Relaxed structures: PdN2

Films of PdN2 with (110) faces were cut to different thicknesses. Each has the bulk's composition, and bare surfaces. The in-plane lattice was held at the bulk's, and all atoms relaxed.

PdN2 (Pa-3), relaxed in PBEsol (our DFT code):
{"group": "Pa-3", "cell": {"a": 4.848}, "sites": [["N", "8c", 0.0771, 0.5771, 0.9229], ["Pd", "4a", 0, 0, 0]]}

The (110) surface of PdN2 (Pa-3), 5.1 Å film, relaxed in PBEsol (our DFT code):
18
Lattice="4.8483 0 0 0 6.8565 0 0 0 17.4851" pbc="T T F"
N 1.858 1.772 6.136
N 2.99 1.772 6.136
N 1.858 5.084 6.136
N 2.99 5.084 6.136
Pd 0 1.887 6.476
Pd 0 4.969 6.476
Pd 0 0 8.743
N 1.862 0 8.743
N 2.986 0 8.743
Pd 0 3.428 8.743
N 1.858 3.428 8.743
N 2.99 3.428 8.743
Pd 0 1.887 11.009
Pd 0 4.969 11.009
N 1.859 1.772 11.349
N 2.99 1.772 11.349
N 1.859 5.084 11.349
N 2.99 5.084 11.349

The (110) surface of PdN2 (Pa-3), 5.1 Å film, relaxed in r2SCAN (VASP) (doubtful):
18
Lattice="5.0335 0 0 0 7.1185 0 0 0 17.4851" pbc="T T F"
N 1.951 1.782 6.147
N 3.089 1.782 6.146
N 1.951 5.336 6.147
N 3.089 5.337 6.146
Pd 0.003 1.784 6.474
Pd 0.003 5.334 6.474
Pd 0 0 8.743
N 1.949 0 8.743
N 3.084 0 8.742
Pd 0 3.559 8.743
N 1.949 3.559 8.742
N 3.084 3.559 8.743
Pd 5.031 1.784 11.011
Pd 5.031 5.334 11.011
N 1.945 1.782 11.339
N 3.083 1.782 11.338
N 1.945 5.337 11.339
N 3.083 5.336 11.338
